Relaxed structures: PNO2F6

Hydrostatic pressure was applied to PNO2F6. The atoms and the lattice relaxed at each pressure.

PNO2F6 (Cmmm), relaxed in rVV10 (our DFT code) (doubtful: two programs disagree under rVV10):
{"group": "Cmmm", "cell": {"a": 6.556, "b": 6.884, "c": 5.249}, "sites": [["F", "4i", 0, 0.2375, 0], ["F", "8o", 0.1772, 0, 0.2234], ["N", "2c", 0, 0.5, 0.5], ["O", "4j", 0, 0.3358, 0.5], ["P", "2a", 0, 0, 0]]}

PNO2F6 (Cmmm), relaxed in r2SCAN+D3(BJ) (our DFT code) (doubtful: two programs disagree under rVV10):
{"group": "Cmmm", "cell": {"a": 6.445, "b": 6.907, "c": 5.217}, "sites": [["F", "4i", 0, 0.2325, 0], ["F", "8o", 0.1772, 0, 0.2207], ["N", "2c", 0, 0.5, 0.5], ["O", "4j", 0, 0.3387, 0.5], ["P", "2a", 0, 0, 0]]}

PNO2F6 (Cmmm), relaxed in PBEsol+D3 (SIESTA) (doubtful: it relaxed to a cell whose proportions differ from the given one's by over 8%):
{"group": "Cmmm", "cell": {"a": 6.406, "b": 6.608, "c": 5.194}, "sites": [["F", "4g", 0.2448, 0.5, 0], ["F", "8n", 0, 0.1756, 0.2261], ["N", "2c", 0, 0.5, 0.5], ["O", "4h", 0.1795, 0.5, 0.5], ["P", "2a", 0, 0, 0]]}

PNO2F6 (Cmmm), at 0.5 GPa, relaxed in HSE06+D3 (VASP) (doubtful: two programs disagree under rVV10):
{"group": "Cmmm", "cell": {"a": 6.463, "b": 6.984, "c": 5.247}, "sites": [["F", "4i", 0, 0.2293, 0], ["F", "8o", 0.1762, 0, 0.2187], ["N", "2c", 0, 0.5, 0.5], ["O", "4j", 0, 0.3395, 0.5], ["P", "2a", 0, 0, 0]]}

PNO2F6 (Cmmm), at 0.5 GPa, relaxed in rVV10 (our DFT code) (doubtful: two programs disagree under rVV10):
{"group": "Cmmm", "cell": {"a": 6.535, "b": 6.757, "c": 5.238}, "sites": [["F", "4i", 0, 0.2418, 0], ["F", "8o", 0.1777, 0, 0.2239], ["N", "2c", 0, 0.5, 0.5], ["O", "4j", 0, 0.3327, 0.5], ["P", "2a", 0, 0, 0]]}

PNO2F6 (Cmmm), at 0.5 GPa, relaxed in r2SCAN+D3(BJ) (our DFT code) (doubtful: two programs disagree under rVV10):
{"group": "Cmmm", "cell": {"a": 6.429, "b": 6.77, "c": 5.202}, "sites": [["F", "4i", 0, 0.2371, 0], ["F", "8o", 0.1775, 0, 0.2213], ["N", "2c", 0, 0.5, 0.5], ["O", "4j", 0, 0.3354, 0.5], ["P", "2a", 0, 0, 0]]}

PNO2F6 (Cmmm), at 0.5 GPa, relaxed in PBEsol+D3 (SIESTA) (doubtful: it relaxed to a cell whose proportions differ from the given one's by over 8%):
{"group": "Cmmm", "cell": {"a": 6.321, "b": 6.568, "c": 5.19}, "sites": [["F", "4g", 0.2416, 0.5, 0], ["F", "8n", 0, 0.1765, 0.2263], ["N", "2c", 0, 0.5, 0.5], ["O", "4h", 0.1819, 0.5, 0.5], ["P", "2a", 0, 0, 0]]}

PNO2F6 (Cmmm), at 1 GPa, relaxed in HSE06+D3 (VASP) (doubtful: two programs disagree under rVV10):
{"group": "Cmmm", "cell": {"a": 6.446, "b": 6.863, "c": 5.232}, "sites": [["F", "4i", 0, 0.2333, 0], ["F", "8o", 0.1765, 0, 0.2193], ["N", "2c", 0, 0.5, 0.5], ["O", "4j", 0, 0.3367, 0.5], ["P", "2a", 0, 0, 0]]}

PNO2F6 (Cmmm), at 1 GPa, relaxed in rVV10 (our DFT code) (doubtful: two programs disagree under rVV10):
{"group": "Cmmm", "cell": {"a": 6.514, "b": 6.656, "c": 5.228}, "sites": [["F", "4i", 0, 0.2453, 0], ["F", "8o", 0.1781, 0, 0.2243], ["N", "2c", 0, 0.5, 0.5], ["O", "4j", 0, 0.3302, 0.5], ["P", "2a", 0, 0, 0]]}

PNO2F6 (Cmmm), at 1 GPa, relaxed in r2SCAN+D3(BJ) (our DFT code) (doubtful: two programs disagree under rVV10):
{"group": "Cmmm", "cell": {"a": 6.412, "b": 6.662, "c": 5.19}, "sites": [["F", "4i", 0, 0.2408, 0], ["F", "8o", 0.1778, 0, 0.2218], ["N", "2c", 0, 0.5, 0.5], ["O", "4j", 0, 0.3328, 0.5], ["P", "2a", 0, 0, 0]]}

PNO2F6 (Cmmm), at 1 GPa, relaxed in PBEsol+D3 (SIESTA) (doubtful: it relaxed to a cell whose proportions differ from the given one's by over 8%):
{"group": "Cmmm", "cell": {"a": 6.267, "b": 6.535, "c": 5.182}, "sites": [["F", "4g", 0.2396, 0.5, 0], ["F", "8n", 0, 0.1773, 0.2266], ["N", "2c", 0, 0.5, 0.5], ["O", "4h", 0.1834, 0.5, 0.5], ["P", "2a", 0, 0, 0]]}

PNO2F6 (Cmmm), at 1.5 GPa, relaxed in HSE06+D3 (VASP) (doubtful: two programs disagree under rVV10):
{"group": "Cmmm", "cell": {"a": 6.428, "b": 6.759, "c": 5.22}, "sites": [["F", "4i", 0, 0.2368, 0], ["F", "8o", 0.1769, 0, 0.2198], ["N", "2c", 0, 0.5, 0.5], ["O", "4j", 0, 0.3342, 0.5], ["P", "2a", 0, 0, 0]]}

PNO2F6 (Cmmm), at 1.5 GPa, relaxed in rVV10 (our DFT code) (doubtful: two programs disagree under rVV10):
{"group": "Cmmm", "cell": {"a": 6.494, "b": 6.572, "c": 5.219}, "sites": [["F", "4i", 0, 0.2483, 0], ["F", "8o", 0.1785, 0, 0.2247], ["N", "2c", 0, 0.5, 0.5], ["O", "4j", 0, 0.3281, 0.5], ["P", "2a", 0, 0, 0]]}

PNO2F6 (Cmmm), at 1.5 GPa, relaxed in r2SCAN+D3(BJ) (our DFT code) (doubtful: two programs disagree under rVV10):
{"group": "Cmmm", "cell": {"a": 6.396, "b": 6.573, "c": 5.179}, "sites": [["F", "4i", 0, 0.244, 0], ["F", "8o", 0.1781, 0, 0.2223], ["N", "2c", 0, 0.5, 0.5], ["O", "4j", 0, 0.3306, 0.5], ["P", "2a", 0, 0, 0]]}

PNO2F6 (Cmmm), at 1.5 GPa, relaxed in PBEsol+D3 (SIESTA) (doubtful: it relaxed to a cell whose proportions differ from the given one's by over 8%):
{"group": "Cmmm", "cell": {"a": 6.229, "b": 6.507, "c": 5.171}, "sites": [["F", "4g", 0.2382, 0.5, 0], ["F", "8n", 0, 0.1779, 0.227], ["N", "2c", 0, 0.5, 0.5], ["O", "4h", 0.1845, 0.5, 0.5], ["P", "2a", 0, 0, 0]]}

PNO2F6 (Cmmm), at 2 GPa, relaxed in HSE06+D3 (VASP) (doubtful: two programs disagree under rVV10):
{"group": "Cmmm", "cell": {"a": 6.41, "b": 6.674, "c": 5.208}, "sites": [["F", "4i", 0, 0.2397, 0], ["F", "8o", 0.1772, 0, 0.2203], ["N", "2c", 0, 0.5, 0.5], ["O", "4j", 0, 0.3321, 0.5], ["P", "2a", 0, 0, 0]]}

PNO2F6 (Cmmm), at 2 GPa, relaxed in rVV10 (our DFT code) (doubtful: two programs disagree under rVV10):
{"group": "Cmmm", "cell": {"a": 6.476, "b": 6.499, "c": 5.211}, "sites": [["F", "4i", 0, 0.2509, 0], ["F", "8o", 0.1789, 0, 0.225], ["N", "2c", 0, 0.5, 0.5], ["O", "4j", 0, 0.3262, 0.5], ["P", "2a", 0, 0, 0]]}

PNO2F6 (Cmmm), at 2 GPa, relaxed in r2SCAN+D3(BJ) (our DFT code) (doubtful: two programs disagree under rVV10):
{"group": "Cmmm", "cell": {"a": 6.38, "b": 6.495, "c": 5.169}, "sites": [["F", "4i", 0, 0.2467, 0], ["F", "8o", 0.1785, 0, 0.2227], ["N", "2c", 0, 0.5, 0.5], ["O", "4j", 0, 0.3286, 0.5], ["P", "2a", 0, 0, 0]]}

PNO2F6 (Cmmm), at 2 GPa, relaxed in PBEsol+D3 (SIESTA) (doubtful: it relaxed to a cell whose proportions differ from the given one's by over 8%):
{"group": "Cmmm", "cell": {"a": 6.171, "b": 6.485, "c": 5.165}, "sites": [["F", "4g", 0.2359, 0.5, 0], ["F", "8n", 0, 0.1784, 0.2272], ["N", "2c", 0, 0.5, 0.5], ["O", "4h", 0.1862, 0.5, 0.5], ["P", "2a", 0, 0, 0]]}
